Relaxed structures: amorphous SiO2/HfO2 with an oxide layer of 50% Gd and 50% Sr

Each slab has the added oxide between SiO2 below and HfO2 above. Learned potentials melted, quenched and relaxed it. DFT then relaxed only its middle, for up to 12 steps.

A slab (Gd4Hf24O106Si24Sr4), relaxed in r2SCAN:
162
Lattice="10.5 0 0 0 10.5 0 0 0 29" pbc="T T F"
O 4.412 6.795 5.182
O 7.144 5.593 5.283
O 6.762 8.245 5.321
O 9.366 8.758 5.33
O 7.743 0.365 5.515
O 1.712 7.989 5.512
O 1.966 5.513 5.718
Si 6.051 6.814 5.697
O 9.973 4.476 5.764
Si 2.872 6.86 5.902
Si 7.913 9.271 5.91
O 7.751 3.126 6.06
Si 8.308 4.665 6.086
Si 0.274 8.526 6.149
O 5.55 1.588 6.191
Si 7.18 1.645 6.391
Si 0.908 4.649 6.623
O 0.64 10.018 6.641
O 3.124 0.401 6.742
O 1.903 3.441 7.146
Si 4.538 0.977 7.309
O 5.881 6.712 7.308
O 10.245 7.582 7.349
O 8.402 5.485 7.484
O 3.268 7.054 7.48
Si 1.796 0.036 7.612
O 7.734 9.245 7.559
O 4.245 4.676 7.684
O 7.498 1.3 7.968
O 0.429 5.288 8.056
Si 4.544 6.226 8.066
Si 9.655 6.299 8.134
Si 3.195 3.532 8.158
O 5.365 10.351 8.159
O 4.045 2.17 8.267
O 1.057 1.199 8.506
Si 6.973 10.341 8.517
O 2.264 9.379 8.657
O 4.847 6.113 9.629
O 9.276 6.897 9.577
O 9.85 9.605 9.643
O 2.775 3.781 9.744
Si 0.163 0.55 9.764
O 9.586 1.692 10.106
O 7.146 10.364 10.07
Si 2.624 9.766 10.244
Si 9.475 8.229 10.484
O 3.997 0.023 10.578
O 0.254 3.961 10.645
Sr 5.625 3.988 10.617
O 1.775 6.016 10.71
O 1.366 0.189 10.813
Si 1.779 4.415 10.872
Si 9.549 2.982 11.102
O 2.683 8.411 11.089
O 8.091 8.379 11.343
O 8.16 3.719 11.388
Si 1.653 7.318 11.627
O 0.147 7.924 11.555
Si 7.386 9.83 11.561
Si 4.636 0.424 12.056
O 4.912 2.004 12.064
O 8.517 0.226 12.263
O 5.977 9.942 12.312
O 2.255 4.123 12.431
O 10.125 2.361 12.527
Si 9.489 1.031 13.241
O 1.997 7.09 13.188
O 3.631 10.447 13.258
O 0.115 0.129 13.927
Sr 8.643 4.393 13.884
Hf 2.223 5.236 14.095
O 8.525 1.825 14.308
O 4.222 5.442 14.35
Gd 2.028 9.31 14.348
Sr 3.617 2.233 14.395
O 0.204 5.474 14.705
O 5.748 1.358 14.917
Si 7.208 1.85 15.379
O 2.296 4.001 15.639
O 3.648 8.077 15.556
O 7.312 3.452 15.699
O 2.543 0.433 15.824
O 0.854 7.802 15.787
O 6.325 7.867 15.804
Hf 4.821 6.508 15.879
Gd 5.202 9.82 15.876
Si 10.425 6.484 15.986
O 8.83 6.709 16.134
Sr 10.277 0.786 16.218
O 7.689 0.553 16.257
O 3.49 5.898 17.306
O 0.596 5.766 17.386
O 3.682 2.462 17.598
O 6.097 5.982 17.556
Hf 7.523 7.689 17.585
O 1.138 2.35 17.714
Hf 2.421 4.049 17.721
Gd 2.294 7.843 17.68
O 3.77 9.586 17.708
O 8.991 2.222 17.771
O 6.309 9.511 17.828
O 1.038 9.794 17.758
Gd 7.641 4.149 17.946
Hf 2.559 0.751 17.972
O 6.373 2.245 17.994
O 8.835 9.218 18.093
Hf 7.667 0.64 18.332
O 8.595 6.407 18.678
Hf 10.32 2.426 19.305
Hf 4.96 2.513 19.332
O 3.84 4.279 19.279
Hf 4.984 5.974 19.328
Hf 10.298 5.779 19.351
O 3.83 7.637 19.413
Hf 4.989 9.392 19.38
Hf 10.382 9.579 19.358
O 3.905 0.752 19.532
O 9.216 4.086 19.532
O 1.236 4.214 19.588
O 0.811 7.678 19.616
O 9.183 0.696 19.704
O 6.389 7.687 19.689
O 1.225 0.712 19.788
O 6.314 4.247 19.791
O 6.392 0.565 19.892
O 5.244 2.434 21.444
O 10.498 2.433 21.42
O 5.243 5.933 21.443
O 10.496 5.932 21.42
O 5.243 9.433 21.444
O 10.496 9.432 21.42
O 2.526 2.426 21.629
O 7.771 2.435 21.628
O 2.525 5.928 21.627
O 7.77 5.933 21.628
O 2.526 9.429 21.63
O 7.768 9.434 21.63
Hf 1.411 0.678 21.908
Hf 6.655 0.684 21.925
Hf 1.411 4.177 21.905
Hf 6.655 4.183 21.926
Hf 1.41 7.678 21.905
Hf 6.655 7.682 21.925
Hf 3.991 2.427 23.027
Hf 9.248 2.432 23.008
Hf 3.99 5.927 23.025
Hf 9.248 5.931 23.008
Hf 3.991 9.427 23.027
Hf 9.247 9.432 23.008
O 0.039 0.682 23.376
O 2.843 0.677 23.448
O 5.286 0.681 23.4
O 8.1 0.685 23.443
O 0.041 4.179 23.376
O 2.843 4.178 23.443
O 5.286 4.181 23.401
O 8.101 4.184 23.444
O 0.04 7.683 23.375
O 2.843 7.677 23.443
O 5.286 7.679 23.4
O 8.101 7.682 23.442

A slab (Gd4Hf24O106Si24Sr4), relaxed in r2SCAN:
162
Lattice="10.5 0 0 0 10.5 0 0 0 29" pbc="T T F"
O 4.008 6.889 5.128
O 0.987 2.714 5.266
O 1.86 5.415 5.255
O 1.375 8.033 5.312
O 0.278 0.039 5.459
O 5.607 4.732 5.499
O 6.736 7.254 5.513
Si 2.464 6.873 5.725
O 9.162 8.438 5.666
O 5.872 1.86 5.849
Si 5.41 6.345 5.823
Si 0.933 4.253 5.888
O 9.908 4.815 5.994
Si 0.179 8.973 5.965
Si 1.073 1.298 6.118
O 6.916 9.828 6.112
O 2.594 0.757 6.339
Si 6.163 3.413 6.316
O 7.766 3.491 6.335
Si 7.649 8.38 6.304
Si 6.219 0.589 6.846
Si 8.824 4.387 7.134
O 2.664 7.051 7.345
O 1.383 4.031 7.417
O 5.21 6.527 7.421
O 4.829 0.07 7.542
O 0.527 1.597 7.648
O 0.377 8.959 7.564
Si 3.307 0.58 7.794
O 5.564 3.476 7.817
O 8.032 5.595 7.814
O 7.77 8.082 7.914
O 7.292 1.156 7.959
Si 3.836 6.4 8.272
O 3.392 2.081 8.417
Si 0.557 3.048 8.396
O 9.531 3.603 8.374
O 3.46 4.846 8.395
Si 4.21 3.451 8.68
O 2.446 10.055 8.757
Si 7.858 6.803 8.882
Si 1.063 9.278 8.972
Si 7.406 0.993 9.575
O 4.077 7.143 9.67
O 9.191 7.03 9.824
O 1.204 7.875 9.777
O 0.838 2.45 9.9
O 6.654 6.652 9.933
O 0.102 10.208 9.854
O 6.914 9.985 10.095
O 8.842 1.465 10.16
O 0.677 5.191 10.212
O 4.44 3.521 10.298
O 6.223 1.703 10.412
Si 0.21 6.765 10.353
Si 10.397 1.176 10.514
Si 5.262 7.006 10.807
O 4.142 0.264 11.122
Si 5.709 0.231 11.152
O 6.892 4.16 11.484
Si 5.263 4.113 11.597
Sr 2.758 2.074 11.689
O 4.838 5.679 11.68
O 5.557 8.225 11.752
Si 0.438 4.967 11.884
O 0.389 1.114 12.015
O 0.202 6.645 12.006
Sr 7.874 8.651 12.016
O 9.444 4.32 12.129
O 6.481 0.17 12.579
O 1.49 4.128 12.695
Si 7.921 4.59 12.657
O 4.78 3.255 12.889
O 7.714 6.173 13.071
Sr 10.036 2.321 13.852
O 7.743 3.588 13.914
Gd 6.119 1.697 14.135
Si 7.399 6.772 14.619
O 7.729 8.4 14.568
O 8.181 0.865 14.722
O 4.43 0.265 14.887
O 5.803 6.632 14.94
Sr 3.763 4.702 15.144
Gd 5.328 8.801 15.406
O 8.38 6.034 15.621
O 2.189 2.793 15.65
Hf 8.707 9.969 15.902
O 0.288 10.153 15.898
Gd 2.566 0.721 15.977
O 5.803 3.052 15.965
O 9.891 2.965 16.082
Gd 8.035 4.019 16.205
O 1.478 5.4 16.704
O 6.76 9.758 16.69
Hf 0.924 3.485 17.126
O 4.288 8.847 17.487
O 9.048 0.563 17.601
O 4.095 4.634 17.619
O 9.482 8.311 17.677
O 1.592 8.382 17.704
O 4.029 1.3 17.793
O 1.309 1.35 17.806
Hf 5.352 3.104 17.896
O 9.747 4.898 17.865
Hf 0.441 6.652 17.904
Hf 0.377 10.004 18.075
O 7.038 4.102 18.227
Hf 5.582 10.289 18.301
O 6.55 1.572 18.58
O 1.841 3.411 19.068
O 7.269 6.598 19.181
Hf 3.106 8.342 19.207
O 1.868 6.481 19.27
Hf 8.338 1.156 19.362
Hf 2.729 1.523 19.369
Hf 8.432 4.945 19.37
Hf 3.214 4.982 19.37
Hf 8.31 8.176 19.38
O 7.132 9.797 19.455
O 1.932 10.114 19.473
O 9.212 2.961 19.777
O 4.316 3.073 19.811
O 9.761 6.633 19.8
O 4.29 6.671 19.834
O 9.708 10.068 19.83
O 4.392 9.971 19.869
O 3.183 1.304 21.47
O 8.434 1.307 21.458
O 3.183 4.803 21.47
O 8.437 4.809 21.455
O 3.179 8.31 21.47
O 8.433 8.317 21.456
O 0.465 1.308 21.661
O 5.711 1.305 21.664
O 0.465 4.805 21.657
O 5.711 4.808 21.656
O 0.462 8.309 21.663
O 5.709 8.308 21.657
Hf 4.598 3.056 21.95
Hf 9.85 3.056 21.941
Hf 9.852 6.557 21.939
Hf 9.849 10.059 21.943
Hf 4.597 6.557 21.95
Hf 4.595 10.056 21.953
Hf 7.188 1.306 23.046
Hf 7.187 4.808 23.04
Hf 7.186 8.308 23.042
Hf 1.935 1.304 23.056
Hf 1.934 4.802 23.054
Hf 1.933 8.306 23.056
O 3.231 3.052 23.426
O 8.482 3.058 23.411
O 3.232 6.555 23.426
O 8.484 6.56 23.408
O 3.23 10.056 23.431
O 8.482 10.059 23.419
O 0.787 3.057 23.477
O 6.042 3.06 23.471
O 0.789 6.554 23.471
O 6.043 6.559 23.47
O 0.787 10.058 23.477
O 6.041 10.055 23.475

A slab (Gd4Hf24O106Si24Sr4), relaxed in r2SCAN:
162
Lattice="10.5 0 0 0 10.5 0 0 0 29" pbc="T T F"
O 7.545 0.778 5.103
O 10.329 0.141 5.219
O 1.851 8.677 5.331
O 4.796 1.503 5.447
O 2.401 5.958 5.548
O 2.276 0.732 5.597
O 6.737 3.185 5.615
Si 8.825 0.057 5.831
O 4.416 7.71 5.832
O 8.548 8.969 5.826
Si 6.364 1.635 5.86
Si 1.202 10.078 5.924
O 6.147 5.694 6.027
Si 2.773 7.508 5.984
O 2.776 3.269 6.107
Si 3.366 1.736 6.213
Si 2.027 4.667 6.516
O 0.393 4.509 6.563
Si 6.69 4.343 6.727
O 9.346 6.672 6.767
Si 5.548 6.995 6.788
Si 8.456 7.984 7.092
O 8.212 4.478 7.27
O 6.854 7.806 7.3
O 8.913 0.657 7.363
O 6.475 1.238 7.442
Si 9.656 5.201 7.378
O 0.888 9.844 7.515
O 2.497 7.604 7.583
O 3.584 1.217 7.729
O 5.593 3.934 7.869
O 2.55 5.073 8.005
O 4.798 6.534 8.148
Si 7.773 1.135 8.425
O 9.142 8.653 8.396
Si 3.217 6.475 8.494
Si 0.05 9.358 8.817
O 10.115 5.268 8.926
O 7.722 2.643 9.074
Si 6.143 3.223 9.247
Si 3.572 1.467 9.318
O 7.225 0.206 9.635
O 5.019 2.2 9.701
O 10.054 0.042 9.848
O 1.044 8.505 9.774
O 2.357 2.256 9.881
O 3.783 -0.001 10.022
O 2.912 6.66 10.054
Gd 9.279 4.257 10.64
O 6.478 4.033 10.668
Si 2.014 7.768 10.825
Si 6.854 0.228 11.212
Si 9.709 0.472 11.393
O 9.524 2.053 11.431
Si 4.019 9.977 11.531
O 8.668 5.996 11.643
O 5.693 9.643 11.606
O 3.137 8.616 11.655
O 0.676 4.39 11.794
O 8.271 10.155 11.834
O 6.485 1.653 11.913
O 1.05 7.091 11.934
Si 6.05 3.213 12.03
Sr 1.673 2.152 12.052
O 4.487 3.54 12.331
Gd 8.009 7.714 12.431
O 0.335 0.005 12.459
Si 1.161 5.625 12.641
O 3.588 0.464 12.697
O 2.782 5.532 12.995
O 6.833 3.765 13.383
Si 3.596 4.257 13.537
O 6.725 6.454 13.889
O 9.279 8.347 14.038
O 2.702 3.095 14.136
O 0.407 5.63 14.089
Si 6.332 4.982 14.399
O 4.704 4.929 14.545
Gd 0.462 9.634 14.466
Sr 4.082 1.268 14.858
O 1.536 7.8 15.191
Sr 4.059 7.387 15.316
Si 0.976 6.312 15.453
O 6.302 0.957 15.689
Sr 8.046 7.37 15.741
O 6.021 8.767 15.793
O 2.306 10.492 15.845
Gd 7.985 2.081 15.865
O 6.855 4.615 15.895
O 9.646 0.431 15.985
O 2.287 5.538 16.072
O 10.248 6.171 16.527
Hf 6.095 10.048 17.211
O 4.545 6.122 17.591
O 4.157 8.757 17.582
O 4.453 0.785 17.654
O 8.115 3.499 17.714
O 4.442 3.584 17.705
O 8.006 8.854 17.673
Hf 2.707 10.17 17.702
O 7.731 0.879 17.78
O 0.883 3.957 17.814
O 0.789 9.202 17.78
Hf 2.836 4.91 17.854
O 7.844 6.112 17.859
Hf 9.484 10.253 17.873
Hf 6.172 4.936 17.957
Hf 9.579 5.02 18.07
O 2.37 1.313 18.934
O 2.411 6.545 18.98
O 9.845 1.344 19.074
Hf 4.383 2.193 19.19
Hf 4.411 7.614 19.198
Hf 7.799 2.259 19.323
Hf 0.897 2.622 19.328
O 9.833 6.563 19.305
Hf 7.793 7.641 19.287
Hf 0.878 7.886 19.316
O 6.085 6.436 19.481
O 6.097 8.938 19.55
O 6.08 1.316 19.641
O 6.261 3.799 19.632
O 2.691 3.776 19.713
O 2.646 9.021 19.725
O 9.575 9.078 19.745
O 9.637 3.826 19.781
O 4.383 2.65 21.365
O 0.882 2.65 21.368
O 7.886 2.652 21.363
O 0.875 7.902 21.36
O 4.384 7.9 21.36
O 7.894 7.902 21.36
O 0.881 5.176 21.556
O 4.382 5.175 21.557
O 7.883 5.178 21.552
O 0.882 10.429 21.555
O 4.384 10.425 21.556
O 7.886 10.428 21.552
Hf 2.63 4.061 21.85
Hf 6.133 4.062 21.847
Hf 9.631 4.059 21.848
Hf 2.631 9.315 21.843
Hf 6.136 9.313 21.842
Hf 9.634 9.31 21.845
Hf 0.882 1.395 22.95
Hf 4.384 1.397 22.947
Hf 7.886 1.395 22.945
Hf 0.88 6.649 22.944
Hf 4.383 6.648 22.944
Hf 7.885 6.648 22.943
O 2.633 2.69 23.323
O 6.135 2.69 23.318
O 9.629 2.688 23.321
O 2.629 7.941 23.311
O 6.136 7.94 23.312
O 9.634 7.939 23.323
O 2.633 0.249 23.371
O 6.135 0.248 23.37
O 9.633 0.244 23.373
O 2.631 5.501 23.372
O 6.133 5.5 23.37
O 9.63 5.496 23.372

A slab (Gd4Hf24O106Si24Sr4), relaxed in r2SCAN:
162
Lattice="10.5 0 0 0 10.5 0 0 0 29" pbc="T T F"
O 3.939 5.173 5.235
O 6.318 6.711 5.212
O 8.316 8.392 5.39
O 9.181 1.003 5.532
O 1.421 1.264 5.466
O 1.202 4.577 5.53
O 3.978 0.631 5.666
O 8.992 4.563 5.728
O 10.44 6.802 5.738
O 5.67 9.144 5.698
O 0.269 9.429 5.666
O 6.534 1.057 5.891
Si 5.37 5.598 5.903
Si 0.126 0.5 6.049
Si 6.825 8.054 5.973
O 6.305 4.277 6.06
Si 2.709 4.539 6.122
Si 9.786 8.22 6.096
Si 10.389 5.257 6.211
Si 5.329 0.082 6.341
Si 2.78 1.459 6.335
O 3.137 3.019 6.42
Si 7.97 1.132 6.613
Si 7.769 4.099 6.718
O 8.038 2.604 7.248
O 4.993 6.322 7.304
O 2.613 5.385 7.507
O 7.034 8.044 7.602
O 0.086 0.824 7.661
O 9.595 8.329 7.712
O 8.042 10.459 7.725
O 2.591 0.856 7.836
O 10.423 5.112 7.845
O 5.168 0.045 7.964
O 7.86 4.992 8.068
Si 3.793 6.082 8.347
Si 8.206 8.943 8.291
Si 1.27 0.757 8.762
Si 9.235 4.966 8.937
O 3.561 7.404 9.229
O 1.182 9.803 9.441
O 4 4.886 9.492
Si 5.153 0.257 9.567
O 1.131 2.036 9.711
O 9.611 3.655 9.855
O 8.332 9.042 9.889
O 3.643 0.672 10.025
O 8.96 6.104 10.059
O 5.15 9.235 10.236
O 6.219 1.04 10.445
Si 0.511 3.236 10.616
O 1.583 4.486 10.64
Si 4.05 8.107 10.607
Si 3.217 4.34 10.826
Si 1.361 9.506 11.002
O 3.299 2.804 11.294
O 6.647 5.482 11.335
O 2.655 8.567 11.329
Si 8.866 8.933 11.432
Si 3.203 1.229 11.474
Si 8.224 6.019 11.54
O 0.009 8.84 11.556
O 1.766 0.407 11.738
O 4.905 7.405 11.779
O 0.13 2.625 12.046
O 3.989 5.082 12.036
O 8.2 7.575 12.032
Sr 7.833 2.803 12.119
Si 5.363 5.917 12.292
O 8.331 10.115 12.356
Gd 6.049 10.222 12.485
O 8.921 5.05 12.568
O 4.027 0.732 12.739
O 6.632 1.384 13.673
Si 0.217 2.357 13.73
O 5.861 5.874 13.789
O 0.492 0.781 14.052
Gd 2.408 10.088 14.122
O 9.17 2.638 14.164
O 1.127 3.446 14.438
O 5.103 9.54 14.409
Sr 8.653 0.395 14.755
Sr 9.814 5.063 14.903
O 4.541 3.699 15.157
Gd 5.092 1.588 15.294
O 2.967 1.024 15.48
Hf 5.465 5.276 15.694
O 4.372 7.099 15.794
O 1.436 6.009 15.892
O 2.132 8.876 15.877
Hf 5.638 8.622 16.029
O 7.191 7.321 16.173
O 7.129 4.275 16.268
O 6.808 10.463 16.429
Sr 2.422 3.665 16.485
Hf 2.519 7.14 16.93
Gd 2.609 0.004 17.465
O 4.219 1.783 17.519
O 4.267 5.283 17.451
O 4.395 9.133 17.528
O 9.315 5.458 17.651
O 9.219 9.062 17.693
O 8.61 1.955 17.907
Hf 8.15 7.203 17.941
Hf 7.817 3.962 18.072
Hf 7.752 0.025 18.194
O 1.652 8.55 18.387
O 0.786 3.443 18.571
O 1.751 6.04 18.59
O 0.815 0.512 18.704
O 6.896 5.824 18.719
O 6.86 8.605 18.661
O 6.186 3.441 19.021
Hf 0.168 5.3 19.237
O 6.226 0.459 19.329
Hf 4.829 1.988 19.328
Hf 10.168 2.011 19.304
Hf 4.973 5.311 19.27
Hf 0.049 9.114 19.26
Hf 5.066 9.094 19.407
O 9.512 7.237 19.65
O 3.746 0.17 19.806
O 9.064 3.777 19.837
O 4.303 7.22 19.763
O 9.079 0.164 19.853
O 3.813 3.714 19.877
O 5.127 1.96 21.457
O 10.377 1.959 21.455
O 5.127 5.465 21.457
O 10.377 5.469 21.453
O 5.128 8.966 21.457
O 10.379 8.967 21.454
O 7.848 5.469 21.649
O 2.6 8.968 21.65
O 2.6 1.97 21.651
O 7.849 1.971 21.651
O 2.6 5.469 21.651
O 7.851 8.968 21.65
Hf 3.715 0.219 21.94
Hf 8.965 0.219 21.938
Hf 3.714 3.72 21.943
Hf 8.963 3.721 21.94
Hf 3.715 7.22 21.94
Hf 8.965 7.219 21.938
Hf 1.129 1.966 23.039
Hf 6.38 1.967 23.041
Hf 1.128 5.468 23.039
Hf 6.38 5.468 23.041
Hf 1.129 8.967 23.039
Hf 6.381 8.967 23.04
O 5.087 0.22 23.413
O 10.336 0.219 23.411
O 5.087 3.718 23.415
O 10.337 3.72 23.409
O 5.087 7.222 23.413
O 10.336 7.22 23.411
O 2.277 0.218 23.464
O 7.528 0.218 23.463
O 2.277 3.718 23.467
O 7.528 3.72 23.467
O 2.277 7.218 23.465
O 7.528 7.217 23.465

A slab (Gd4Hf24O106Si24Sr4), relaxed in r2SCAN:
162
Lattice="10.5 0 0 0 10.5 0 0 0 29" pbc="T T F"
O 1.486 5.811 5.045
O 1.448 0.438 5.338
O 2.027 2.975 5.301
O 0.643 8.482 5.401
O 9.312 0.175 5.719
O 3.98 1.221 5.716
O 10.128 4.132 5.797
Si 1.259 4.335 5.758
O 6.756 0.891 5.881
Si 2.407 1.551 6.034
Si 1.515 7.2 5.954
O 5.111 9.277 5.962
Si 0.287 9.986 5.96
O 3.102 7.544 6.167
Si 5.26 0.381 6.287
Si 8.188 0.898 6.693
Si 4.492 8.036 6.845
O 8.543 2.497 7.02
O 7.865 5.227 6.974
O 5.612 6.841 7.041
Si 9.067 4.085 7.053
O 1.867 4.511 7.261
O 0.76 6.857 7.36
O 0.387 9.993 7.584
O 2.063 1.444 7.665
Si 6.961 6.324 7.84
O 5.217 0.581 7.887
O 8.077 10.421 8.039
Si 0.943 5.465 8.181
O 10.018 4.666 8.304
O 7.754 7.709 8.272
O 4.125 8.691 8.302
Si 0.948 0.635 8.585
Si 7.784 9.15 9.001
Si 4.861 9.972 8.995
O 10.251 1.709 9.141
O 6.437 5.433 9.077
O 1.68 5.488 9.6
O 6.302 9.395 9.602
O 7.894 3.266 9.753
O 1.5 10.476 9.941
O 9.016 9.01 10.069
O 4.172 0.179 10.218
Si 9.279 2.513 10.213
Si 6.983 4.552 10.327
O 10.082 3.739 10.936
O 0.317 7.07 10.971
O 7.973 5.637 11.077
Si 1.631 6.103 11.091
O 5.812 4.167 11.325
Si 9.819 8.31 11.28
O 8.923 1.506 11.471
O 3.088 6.501 11.547
Si 1.409 10.436 11.56
Si 4.183 0.516 11.824
O 3.848 2.058 11.994
O 0.292 9.361 12.011
O 2.822 10.049 12.219
O 0.882 1.283 12.258
O 1.293 4.932 12.277
Gd 3.964 4.177 12.393
Si 10.294 4.287 12.43
O 8.729 7.84 12.382
Si 8.107 6.329 12.527
O 5.327 10.253 12.635
Si 9.864 1.451 12.818
Sr 4.138 8.036 13.104
O 9.358 5.423 13.176
O 10.032 3.018 13.419
O 6.813 6.495 13.422
O 9.248 0.53 13.961
O 4.056 5.832 14.207
Sr 7.001 10.058 14.267
O 3.866 3.283 14.57
Si 3.612 4.753 15.342
O 5.041 8.733 15.412
O 6.779 1.663 15.61
Gd 6.237 6.399 15.57
Sr 9.12 2.661 15.735
Sr 10.043 6.174 15.91
O 0.46 1.115 16.044
Gd 10.146 9.71 16.016
Hf 5.097 2.517 16.125
O 2.192 4.86 16.062
O 1.065 8.065 16.096
O 7.954 8.102 16.092
O 4.109 0.748 16.168
O 7.765 4.824 16.186
O 4.951 4.64 16.308
Si 4.675 9.773 16.589
O 5.993 9.991 17.596
Gd 1.873 1.277 17.671
O 3.554 9.322 17.698
O 3.468 2.969 17.81
O 0.686 3.216 17.802
O 6.047 2.754 17.931
O 0.798 6.209 17.946
O 6.195 6.515 17.85
O 8.653 10.022 17.924
Hf 1.877 7.976 17.99
O 0.849 9.78 17.956
O 8.508 2.803 18.082
O 3.334 6.418 18.067
O 8.681 6.399 18.103
Hf 2.098 4.637 18.24
Hf 7.355 4.673 18.215
Hf 7.49 8.126 18.162
Hf 7.31 1.12 18.414
Hf 4.624 2.855 19.502
Hf 10.018 2.937 19.503
O 5.794 4.663 19.541
Hf 4.744 6.473 19.458
O 5.884 8.252 19.549
Hf 10.044 9.917 19.534
O 0.537 1.212 19.57
Hf 10.042 6.332 19.588
Hf 4.58 9.84 19.567
O 5.865 1.027 19.747
O 0.615 8.068 19.654
O 3.366 1.069 19.845
O 3.318 4.529 19.937
O 0.662 4.625 19.861
O 8.57 4.624 19.921
O 8.59 8.223 19.909
O 8.544 1.077 19.995
O 3.34 8.183 19.988
O 4.466 2.872 21.608
O 9.711 2.877 21.601
O 4.467 6.364 21.613
O 9.714 6.373 21.602
O 4.463 9.87 21.61
O 9.709 9.879 21.598
O 1.936 2.864 21.796
O 7.184 2.881 21.807
O 1.94 6.363 21.801
O 7.185 6.376 21.805
O 1.936 9.865 21.794
O 7.182 9.88 21.802
Hf 3.052 1.116 22.087
Hf 8.298 1.129 22.087
Hf 3.054 4.613 22.091
Hf 8.3 4.628 22.091
Hf 3.052 8.116 22.092
Hf 8.297 8.129 22.085
Hf 0.464 2.865 23.185
Hf 5.713 2.875 23.197
Hf 0.465 6.365 23.186
Hf 5.715 6.372 23.2
Hf 0.462 9.867 23.182
Hf 5.714 9.875 23.195
O 1.612 1.113 23.609
O 4.42 1.124 23.564
O 6.862 1.126 23.617
O 9.67 1.125 23.558
O 1.609 4.612 23.61
O 4.417 4.616 23.573
O 6.862 4.628 23.623
O 9.668 4.623 23.564
O 1.607 8.115 23.609
O 4.416 8.122 23.571
O 6.859 8.126 23.614
O 9.667 8.128 23.556

A slab (Gd4Hf24O106Si24Sr4), relaxed in r2SCAN:
162
Lattice="10.5 0 0 0 10.5 0 0 0 29" pbc="T T F"
O 3.78 10.468 5.094
O 1.109 0.936 5.173
O 9.047 0.356 5.384
O 6.567 9.819 5.353
O 8.426 7.992 5.511
Si 2.573 0.771 5.854
Si 8.095 9.594 5.885
Si 10.237 1.318 6.008
O 10.096 2.97 6.018
O 6.473 6.124 6.01
Si 5.128 10.182 6.018
O 3.135 2.263 6.192
O 8.878 5.301 6.257
Si 7.968 6.648 6.367
O 5.051 3.951 6.538
O 5.435 1.147 6.7
O 4.681 8.892 6.904
Si 4.541 2.48 6.988
Si 9.962 4.317 6.98
Si 5.628 5.337 7.161
O 0.673 5.413 7.26
O 2.347 10.496 7.289
O 8.275 9.634 7.498
O 10.433 0.871 7.563
O 2.32 7.533 7.678
O 4.578 6.407 7.768
O 7.896 7.128 7.936
Si 3.906 7.888 7.917
O 10.276 7.886 8.141
Si 0.96 6.769 8.154
Si 1.273 0.52 8.394
O 9.624 3.639 8.427
O 6.603 4.826 8.359
Si 8.754 8.41 8.45
O 4.354 2.448 8.595
O 1.821 1.932 8.97
O 4.078 8.322 9.419
Sr 6.825 0.908 9.597
Si 3.067 2.744 9.628
O 1.025 9.95 9.556
O 1.155 6.344 9.695
O 2.772 4.312 9.755
O 8.381 9.063 9.864
Si 9.566 3.844 10.034
Si 6.91 5.19 9.96
O 8.511 5.044 10.222
O 6.487 6.681 10.389
O 9.009 2.395 10.606
Si 1.704 5.168 10.721
O 4.672 10.352 10.653
O 6.229 4.016 10.848
O 0.424 4.114 10.8
Si 4.04 8.854 10.921
O 3.435 2.135 11.049
Si 1.13 9.783 11.197
O 2.511 8.954 11.49
Si 8.695 9.216 11.481
O 5.883 1.733 11.647
O 8.32 0.297 11.737
O 10.28 8.956 11.657
O 1.142 0.781 11.76
Si 4.399 1.06 11.775
O 4.967 8.033 11.926
Si 6.391 7.169 11.996
Si 8.843 1.818 12.149
O 2.168 5.644 12.129
O 7.625 8.301 12.215
Si 6.204 3.256 12.316
O 7.753 2.837 12.813
O 6.575 5.943 12.927
O 3.911 0.462 13.126
O 9.913 1.707 13.335
Si 1.049 1.141 13.417
O 5.205 3.507 13.488
O 1.916 2.353 13.954
O 1.11 10.171 14.057
Gd 3.332 9.017 14.52
Sr 2.007 5.112 14.555
O 5.238 8.08 14.757
O 6.138 0.976 14.933
Gd 4.116 2.019 15.01
Gd 7.969 2.021 15.286
Sr 6.352 5.827 15.364
O 2.392 7.407 15.687
Sr 10.436 8.848 15.736
Gd 6.668 9.368 15.685
O 3.281 0.198 15.921
O 3.437 3.898 15.928
O 8.64 0.11 16.045
O 8.015 4.033 15.968
O 8.172 7.633 15.996
O 7.075 2.01 17.591
O 1.873 5.587 17.633
O 9.592 2.166 17.744
O 4.438 5.767 17.695
O 4.438 8.996 17.697
O 1.83 9.096 17.678
O 4.146 2.071 17.779
O 7.077 5.712 17.774
O 9.608 5.654 17.793
Hf 2.951 7.334 17.78
O 7.096 9.2 17.832
Hf 3.215 0.152 17.92
Hf 8.274 3.97 17.94
Hf 3.261 4.07 17.896
O 9.633 9.09 17.944
Hf 8.31 7.356 18.044
Hf 8.348 0.385 18.13
O 1.604 3.627 19.038
O 1.573 0.601 19.057
Hf 5.709 2.103 19.218
Hf 0.483 5.586 19.219
Hf 0.315 2.154 19.328
Hf 5.715 5.696 19.307
Hf 0.542 9.1 19.306
Hf 5.699 9.081 19.335
O 6.812 3.831 19.379
O 1.624 7.331 19.379
O 6.842 0.426 19.558
O 6.882 7.405 19.561
O 4.323 0.278 19.698
O 4.341 3.946 19.683
O 9.605 3.908 19.738
O 9.648 7.338 19.745
O 4.329 7.379 19.731
O 9.613 0.383 19.768
O 0.251 2.12 21.387
O 5.504 2.12 21.393
O 0.254 5.616 21.385
O 5.503 5.622 21.393
O 0.253 9.117 21.387
O 5.507 9.117 21.391
O 2.979 2.123 21.589
O 8.224 2.121 21.581
O 2.977 5.624 21.587
O 8.227 5.624 21.58
O 2.976 9.125 21.589
O 8.228 9.121 21.581
Hf 4.092 0.373 21.88
Hf 9.342 0.373 21.869
Hf 4.093 3.875 21.878
Hf 9.341 3.872 21.867
Hf 4.091 7.375 21.879
Hf 9.343 7.372 21.868
Hf 1.505 2.122 22.973
Hf 6.758 2.12 22.975
Hf 1.505 5.62 22.973
Hf 6.76 5.622 22.974
Hf 1.503 9.121 22.974
Hf 6.761 9.119 22.975
O 0.212 0.372 23.342
O 5.466 0.371 23.349
O 0.211 3.873 23.341
O 5.465 3.874 23.35
O 0.211 7.372 23.342
O 5.465 7.377 23.349
O 2.652 0.373 23.404
O 7.908 0.371 23.396
O 2.653 3.872 23.401
O 7.906 3.872 23.393
O 2.651 7.372 23.402
O 7.908 7.37 23.398
